Relaxed point defects in La2Ni3PdSb4 (P4/nmm)

Each is one defect in a periodic cell, named by the atoms that it adds and removes. Nearby atoms may have rearranged, and its site needn't be the most stable one. Unless it was free, the lattice is the bulk crystal's, which may come from another functional.

One Ni vacancy (La20Ni29Pd10Sb40), relaxed in r2SCAN:
99
Lattice="-4.5521 -9.1042 0 -9.1042 4.5521 0 -4.5521 -18.2084 -20.1" pbc="T T T"
Ni -12.54 -24.021 -20.088
Ni -8.021 -24.028 -20.096
Ni -7.945 -19.525 -20.083
Ni -12.48 -14.921 -20.093
Sb -10.266 -23.775 -18.852
Sb -10.215 -19.274 -18.861
Sb -14.802 -19.212 -18.924
Sb -5.677 -19.195 -18.875
Sb -10.24 -14.785 -18.854
La -12.546 -21.562 -17.788
La -7.943 -21.563 -17.757
La -12.535 -17.03 -17.755
La -12.505 -12.449 -17.787
La -7.966 -17.024 -17.735
Ni -14.795 -19.315 -16.359
Ni -10.24 -19.307 -16.326
Ni -14.791 -14.759 -16.331
Ni -10.24 -14.765 -16.319
Ni -5.691 -14.756 -16.325
Sb -10.25 -21.585 -15.184
Sb -12.524 -19.313 -15.185
Sb -7.96 -19.311 -15.167
Sb -14.795 -17.039 -15.178
Sb -10.243 -17.041 -15.166
Sb -5.68 -17.034 -15.179
Sb -12.515 -14.755 -15.179
Sb -7.966 -14.753 -15.173
Sb -10.243 -12.482 -15.178
Sb -12.512 -10.208 -15.185
Ni -7.969 -21.594 -14.005
Ni -12.522 -17.037 -14.002
Ni -7.96 -17.034 -14
Ni -12.516 -12.481 -13.996
Ni -7.967 -12.48 -13.996
La -14.79 -14.773 -12.605
La -10.242 -14.772 -12.605
La -5.688 -14.773 -12.607
La -10.242 -10.223 -12.604
La -5.692 -10.225 -12.606
Sb -7.967 -17.046 -11.498
Sb -12.518 -12.492 -11.493
Sb -7.965 -12.494 -11.494
Sb -12.518 -7.941 -11.5
Sb -7.966 -7.942 -11.498
Pd -12.517 -14.769 -10.05
Pd -7.967 -14.769 -10.051
Pd -12.516 -10.212 -10.051
Pd -3.413 -10.216 -10.053
Pd -10.243 -7.994 -10.05
Pd -14.797 -12.547 -10.049
Pd -10.242 -12.546 -10.046
Pd -5.688 -12.543 -10.049
Pd -7.965 -10.216 -10.049
Pd -5.692 -7.993 -10.049
Sb -10.242 -14.821 -8.601
Sb -5.689 -14.82 -8.607
Sb -10.243 -10.268 -8.601
Sb -5.689 -10.268 -8.602
Sb -10.244 -5.716 -8.603
La -12.521 -12.539 -7.495
La -7.964 -12.541 -7.494
La -12.519 -7.988 -7.491
La -7.97 -7.984 -7.494
La -3.414 -7.988 -7.495
Ni -10.246 -10.271 -6.098
Ni -5.686 -10.28 -6.099
Ni -10.242 -5.723 -6.099
Ni -5.692 -5.723 -6.098
Ni -10.242 -1.177 -6.105
Sb -5.692 -12.565 -4.923
Sb -7.967 -10.275 -4.933
Sb -10.244 -7.995 -4.918
Sb -5.694 -8.002 -4.93
Sb -12.517 -5.721 -4.918
Sb -7.969 -5.721 -4.916
Sb -3.41 -5.731 -4.919
Sb -10.244 -3.45 -4.921
Sb -5.691 -3.449 -4.93
Sb -7.97 -1.176 -4.918
Ni -12.521 -8.002 -3.776
Ni -7.966 -8.002 -3.766
Ni -3.416 -8.003 -3.759
Ni -3.416 -3.451 -3.779
Ni -7.967 -3.448 -3.758
La -5.706 -10.283 -2.359
La -5.69 -5.747 -2.353
La -5.683 -1.197 -2.351
La -10.241 -5.728 -2.324
La -10.227 -1.219 -2.301
Sb -8.011 -8.069 -1.218
Sb -12.591 -3.509 -1.21
Sb -7.885 -3.498 -1.208
Sb -3.37 -3.517 -1.249
Sb -7.986 1.059 -1.249
Ni -5.761 -7.754 -0.019
Ni -5.595 -3.287 -0.01
Ni -7.928 -1.236 0.002
Ni -5.757 1.215 0
Ni -10.222 1.365 -0.02
